Relaxed surfaces of Ge6In2As2Sr (P-3m1)

Miller indices refer to the conventional cell with roughly a = 4.1 Å, c = 19.1 Å. A slab's termination, or an adsorbate's site, needn't be the most stable one. Unless it was free, the lattice is the bulk crystal's, which may come from another functional.

A (10-11) slab (6 As, 18 Ge, 6 In and 3 Sr atoms), relaxed in r2SCAN:
33
Lattice="4.101 0 0 2.0505 19.4585 0 0 0 25.8527" pbc="T T F"
Ge 2.051 15.257 8.094
In 2.051 12.636 8.22
As 4.101 10.975 8.365
Ge 2.051 19 8.946
Sr 2.051 8.757 9.277
Ge 4.101 15.647 9.465
Ge 4.101 18.057 10.01
Ge 4.101 1.62 10.086
As 4.101 6.635 10.07
Ge 2.051 2.703 10.893
In 4.101 11.668 11.044
In 2.051 5.371 11.115
Ge 4.101 14.293 11.533
As 2.051 10.312 12.043
Ge 4.101 18.371 12.465
Ge 2.051 14.875 12.831
Sr 4.101 8.109 12.926
Ge 2.051 1.343 13.022
Ge 2.051 17.304 13.388
As 2.051 5.905 13.809
Ge 4.101 1.924 14.32
In 2.051 10.846 14.738
In 4.101 4.549 14.808
Ge 2.051 13.514 14.96
As 4.101 9.582 15.782
Ge 4.101 14.597 15.767
Ge 2.051 17.619 15.842
Ge 4.101 0.571 16.387
Sr 2.051 7.46 16.575
Ge 4.101 16.676 16.907
As 4.101 5.242 17.488
In 2.051 3.581 17.633
Ge 2.051 0.96 17.759

A (10-11) slab (6 As, 18 Ge, 6 In and 3 Sr atoms), relaxed in r2SCAN with the first 14 atoms held:
33
Lattice="4.101 0 0 2.0505 19.4585 0 0 0 25.3949" pbc="T T F"
In 2.051 5.128 10.688
In 4.101 11.738 10.711
Ge 4.101 14.328 11.192
As 2.051 10.317 11.651
Ge 4.101 18.338 11.936
Ge 2.051 1.32 12.389
Sr 4.101 8.109 12.445
Ge 2.051 14.897 12.502
Ge 2.051 17.338 12.955
As 2.051 5.9 13.24
Ge 4.101 1.889 13.699
In 4.101 4.479 14.18
In 2.051 11.09 14.203
Ge 2.051 13.68 14.684
As 4.101 11.581 8.003
Ge 2.051 13.188 8.286
Ge 2.051 18.677 8.445
Sr 2.051 8.738 8.906
Ge 4.101 15.182 8.868
Ge 4.101 1.353 9.506
Ge 4.101 17.673 9.513
As 4.101 6.594 9.656
Ge 2.051 2.521 10.182
As 4.101 9.731 15.344
Ge 2.051 17.779 15.423
Ge 4.101 0.759 15.916
Ge 4.101 16.517 15.887
Sr 2.051 7.404 16.031
Ge 4.101 14.126 16.021
As 4.101 5.234 16.862
In 2.051 3.565 17.127
Ge 2.051 0.954 17.374
In 4.101 11.608 17.553

A (10-11) slab (6 As, 18 Ge, 6 In and 3 Sr atoms), relaxed in r2SCAN with the first 14 atoms held:
33
Lattice="4.101 0 0 2.0505 19.4585 0 0 0 25.3949" pbc="T T F"
In 2.051 5.128 10.688
In 4.101 11.738 10.711
Ge 4.101 14.328 11.192
As 2.051 10.317 11.651
Ge 4.101 18.338 11.936
Ge 2.051 1.32 12.389
Sr 4.101 8.109 12.445
Ge 2.051 14.897 12.502
Ge 2.051 17.338 12.955
As 2.051 5.9 13.24
Ge 4.101 1.889 13.699
In 4.101 4.479 14.18
In 2.051 11.09 14.203
Ge 2.051 13.68 14.684
Ge 2.051 12.733 7.562
As 4.101 11.203 8.056
Ge 2.051 18.68 8.524
Sr 2.051 8.736 8.875
Ge 4.101 15.182 8.892
Ge 4.101 1.37 9.533
Ge 4.101 17.644 9.519
As 4.101 6.554 9.675
Ge 2.051 2.531 10.195
As 4.101 9.726 15.355
Ge 2.051 17.774 15.418
Ge 4.101 0.751 15.912
Ge 4.101 16.523 15.902
Sr 2.051 7.398 16.028
Ge 4.101 14.14 16.01
As 4.101 5.229 16.872
In 2.051 3.571 17.138
Ge 2.051 0.96 17.364
In 4.101 11.626 17.524

A (10-13) slab (16 As, 48 Ge, 16 In and 8 Sr atoms), relaxed in r2SCAN:
88
Lattice="8.202 0 0 2.0505 21.8985 0 0 0 26.4781" pbc="T T F"
Ge 8.89 13.189 7.633
Ge 6.231 16.536 8.04
Ge 9.464 20.528 8.014
As 2.01 7.319 8.143
As 6.135 7.339 8.126
Sr 4.049 4.861 8.279
Sr 8.187 4.868 8.289
As 1.979 2.565 8.37
As 6.125 2.742 8.426
In 4.057 8.891 8.387
In 8.181 8.954 8.407
Ge 3.017 13.268 8.444
Ge 7.173 20.589 8.742
In 4.087 1.122 8.9
In 8.087 1.03 9.002
Ge 8.198 15.216 8.984
Ge 4.153 15.359 9.009
Ge 2.026 16.561 8.982
Ge 8.289 11.412 9.296
Ge 4.07 11.282 9.418
Ge 6.272 18.491 9.704
Ge 2.032 18.84 9.714
Ge 6.214 11.44 10.69
In 6.153 7.15 10.919
Ge 2.01 11.285 10.863
In 2.045 7.153 10.954
Ge 4.168 18.87 11.016
Ge 8.253 18.719 11.216
As 4.097 5.533 11.375
As 8.207 5.525 11.389
Sr 2.056 3.113 11.521
Sr 6.154 3.146 11.533
Ge 4.085 14.801 11.477
Ge 8.257 14.806 11.472
As 4.134 0.822 11.727
As 8.209 0.837 11.791
Ge 2.059 13.47 12.046
Ge 6.174 13.542 11.973
Ge 6.2 9.473 12.223
In 8.226 21.119 12.313
In 4.127 21.156 12.308
Ge 2.036 9.389 12.384
Ge 4.082 16.996 12.655
Ge 8.255 16.88 12.807
Ge 4.155 9.619 13.62
Ge 8.178 9.501 13.772
Ge 6.14 17.125 14.048
In 8.239 5.339 14.114
In 4.114 5.383 14.109
Ge 2.1 17.012 14.199
Ge 6.16 13.034 14.383
Ge 2.072 12.953 14.455
As 6.154 3.779 14.644
As 2.088 3.759 14.674
Sr 4.113 1.441 14.872
Sr 8.199 1.501 14.914
Ge 4.159 11.693 14.957
Ge 8.183 11.697 14.953
As 4.084 20.976 15.034
As 8.221 20.964 15.047
Ge 4.146 7.78 15.21
Ge 8.27 7.625 15.409
In 2.055 19.329 15.499
In 6.145 19.369 15.479
Ge 6.113 15.221 15.563
Ge 2.113 15.054 15.74
Ge 6.13 7.659 16.709
Ge 2.167 8.01 16.725
Ge 8.171 15.221 17.011
Ge 4.191 15.087 17.131
In 6.037 3.579 17.424
Ge 6.129 9.938 17.446
Ge 8.255 11.142 17.421
Ge 4.099 11.283 17.445
In 2.043 3.477 17.505
Ge 3.075 5.912 17.678
As 4.081 1.855 17.978
Ge 7.118 13.233 17.984
In 4.094 17.545 18.021
In 8.147 17.614 18.041
As 8.131 2.047 18.062
Sr 4.043 21.649 18.134
Sr 8.197 21.627 18.143
As 2.039 19.15 18.297
As 6.108 19.198 18.283
Ge 5.362 5.977 18.418
Ge 2.13 9.963 18.389
Ge 4.79 13.311 18.794

A (10-12) slab (8 As, 24 Ge, 8 In and 4 Sr atoms), relaxed in r2SCAN with the first 16 atoms held:
44
Lattice="4.101 0 0 0 20.4077 0 0 0 28.6861" pbc="T T F"
Ge 2.051 14.074 12.075
Sr 2.051 7.732 12.246
Ge 2.051 1.389 12.417
As 0 5.42 12.651
In 2.051 3.859 13.334
Ge 0 14.41 13.463
Ge 2.051 17.897 13.495
Ge 0 16.737 14.327
Ge 2.051 20.224 14.359
In 0 10.368 14.488
As 2.051 8.807 15.171
Ge 0 12.838 15.405
Sr 0 6.495 15.576
Ge 0 0.153 15.747
As 2.051 4.184 15.98
In 0 2.623 16.664
Ge 2.051 3.607 8.008
As 2.051 11.389 8.309
In 0 13.074 8.344
Ge 0 15.681 8.642
Sr 0 9.063 8.781
Ge 0 2.678 9.083
As 2.051 6.822 9.159
In 0 5.322 9.94
Ge 2.051 15.582 10.108
Ge 0 19.143 10.557
Ge 2.051 17.882 11.006
Ge 0 1.127 11.057
In 2.051 11.615 11.053
As 0 10.075 11.794
Ge 0 16.641 16.686
Ge 2.051 13.156 16.785
Ge 2.051 15.541 17.441
Ge 0 18.896 17.617
In 2.051 8.951 17.961
As 0 7.414 18.677
Ge 2.051 11.648 18.834
Sr 2.051 5.155 19.018
Ge 2.051 18.757 19.061
Ge 0 12.957 19.427
As 0 2.632 19.453
In 2.051 0.962 19.679
Ge 2.051 16.216 19.794
Ge 0 15.08 20.732

A (10-14) slab (16 As, 48 Ge, 16 In and 8 Sr atoms), relaxed in r2SCAN with the first 36 atoms held:
88
Lattice="8.202 0 0 0 23.8294 0 0 0 25.8748" pbc="T T F"
In 2.051 1.54 10.771
In 6.152 1.54 10.771
Sr 2.051 5.563 10.809
Sr 6.152 5.563 10.809
In 2.051 9.585 10.847
In 6.152 9.585 10.847
Ge 2.051 13.752 10.992
Ge 6.152 13.752 10.992
As 0 7.895 11.066
As 4.101 7.895 11.066
Ge 0 17.092 11.997
Ge 4.101 17.092 11.997
Ge 0 21.137 12.052
Ge 4.101 21.137 12.052
Ge 2.051 11.7 12.417
Ge 6.152 11.7 12.417
Ge 2.051 15.745 12.472
Ge 6.152 15.745 12.472
As 2.051 1.113 13.403
As 6.152 1.113 13.403
Ge 0 19.085 13.477
Ge 4.101 19.085 13.477
In 0 23.252 13.623
In 4.101 23.252 13.623
Sr 0 3.445 13.66
Sr 4.101 3.445 13.66
In 0 7.468 13.698
In 4.101 7.468 13.698
Ge 0 11.635 13.844
Ge 4.101 11.635 13.844
As 2.051 5.778 13.918
As 6.152 5.778 13.918
Ge 2.051 14.975 14.849
Ge 6.152 14.975 14.849
Ge 2.051 19.02 14.903
Ge 6.152 19.02 14.903
As 2.038 5.177 7.518
As 6.199 5.168 7.514
Ge 0.059 0.391 7.755
Sr 0.021 7.466 7.826
Sr 4.116 7.476 7.799
In 0.024 3.426 7.951
In 4.116 3.655 8.032
As 6.196 9.922 8.026
As 2.058 9.958 8.049
Ge 7.572 15.877 8.081
Ge 4.072 0.577 8.364
In 4.152 11.478 8.375
In 0.009 11.557 8.415
Ge 5.206 15.885 8.848
Ge 2.007 19.239 8.752
Ge 6.214 23.339 9.031
Ge 2.004 23.265 9.124
Ge 4.098 13.813 9.557
Ge 8.173 13.918 9.57
Ge 0.049 17.812 9.59
Ge 4.054 17.927 9.598
Ge 6.188 19.113 9.651
As 0 3.243 10.631
Ge 2.048 21.091 10.557
Ge 6.156 21.328 10.642
As 4.102 3.268 10.657
Ge 8.18 9.645 15.243
Ge 8.175 13.644 15.209
Ge 4.111 13.665 15.173
Ge 4.046 9.636 15.325
In 2.046 21.328 16.105
In 6.164 21.326 16.113
Ge 1.91 16.889 16.427
Ge 6.299 16.897 16.41
As 0.004 22.889 16.439
As 4.104 22.87 16.435
In 2.017 5.279 16.633
In 6.235 5.386 16.639
Sr 2.08 1.485 16.685
Sr 6.134 1.474 16.678
Ge 6.163 9.82 16.695
Ge 1.99 9.949 16.749
As 8.196 3.583 16.865
As 4.134 3.738 16.937
Ge 4.112 15.983 17.211
Ge 1.023 7.729 17.319
Ge 6.265 12.273 17.526
Ge 4.036 13.371 17.62
Ge 0.135 13.618 17.679
Ge 6.886 7.709 18.008
Ge 8.192 16.293 18.089
Ge 1.994 12.007 18.451

A (10-14) slab (16 As, 48 Ge, 16 In and 8 Sr atoms), relaxed in r2SCAN with the first 36 atoms held:
88
Lattice="8.202 0 0 0 23.8294 0 0 0 25.8748" pbc="T T F"
In 2.051 1.54 10.771
In 6.152 1.54 10.771
Sr 2.051 5.563 10.809
Sr 6.152 5.563 10.809
In 2.051 9.585 10.847
In 6.152 9.585 10.847
Ge 2.051 13.752 10.992
Ge 6.152 13.752 10.992
As 0 7.895 11.066
As 4.101 7.895 11.066
Ge 0 17.092 11.997
Ge 4.101 17.092 11.997
Ge 0 21.137 12.052
Ge 4.101 21.137 12.052
Ge 2.051 11.7 12.417
Ge 6.152 11.7 12.417
Ge 2.051 15.745 12.472
Ge 6.152 15.745 12.472
As 2.051 1.113 13.403
As 6.152 1.113 13.403
Ge 0 19.085 13.477
Ge 4.101 19.085 13.477
In 0 23.252 13.623
In 4.101 23.252 13.623
Sr 0 3.445 13.66
Sr 4.101 3.445 13.66
In 0 7.468 13.698
In 4.101 7.468 13.698
Ge 0 11.635 13.844
Ge 4.101 11.635 13.844
As 2.051 5.778 13.918
As 6.152 5.778 13.918
Ge 2.051 14.975 14.849
Ge 6.152 14.975 14.849
Ge 2.051 19.02 14.903
Ge 6.152 19.02 14.903
As 6.201 5.142 7.531
As 2.029 5.151 7.534
Ge 0.05 0.334 7.619
Sr 0.018 7.421 7.813
Sr 4.114 7.43 7.776
In 0.019 3.345 7.932
In 4.111 3.623 8.031
As 6.195 9.909 8.03
As 2.056 9.946 8.052
Ge 7.568 15.874 8.089
Ge 4.061 0.558 8.364
In 0.008 11.543 8.415
In 4.15 11.462 8.376
Ge 2.008 19.245 8.759
Ge 5.204 15.881 8.856
Ge 6.229 23.365 9.018
Ge 1.968 23.287 9.112
Ge 4.097 13.804 9.554
Ge 8.172 13.908 9.566
Ge 0.052 17.812 9.592
Ge 4.052 17.926 9.603
Ge 6.189 19.115 9.682
Ge 2.048 21.111 10.549
As 0 3.242 10.632
Ge 6.155 21.348 10.634
As 4.102 3.272 10.67
Ge 8.183 9.644 15.245
Ge 8.175 13.635 15.221
Ge 4.109 13.657 15.176
Ge 4.043 9.638 15.326
In 2.048 21.324 16.114
In 6.165 21.325 16.116
Ge 1.914 16.891 16.425
Ge 6.317 16.903 16.409
As 0.006 22.882 16.445
As 4.104 22.863 16.444
In 2.019 5.272 16.629
In 6.233 5.373 16.63
Sr 2.082 1.481 16.672
Sr 6.136 1.466 16.666
Ge 6.163 9.829 16.697
Ge 1.99 9.951 16.755
As 8.197 3.582 16.879
As 4.136 3.734 16.948
Ge 4.127 15.989 17.21
Ge 1.035 7.726 17.326
Ge 6.27 12.267 17.566
Ge 4.038 13.379 17.624
Ge 0.144 13.616 17.69
Ge 6.891 7.706 17.984
Ge 0.001 16.289 18.095
Ge 2.002 12.005 18.463
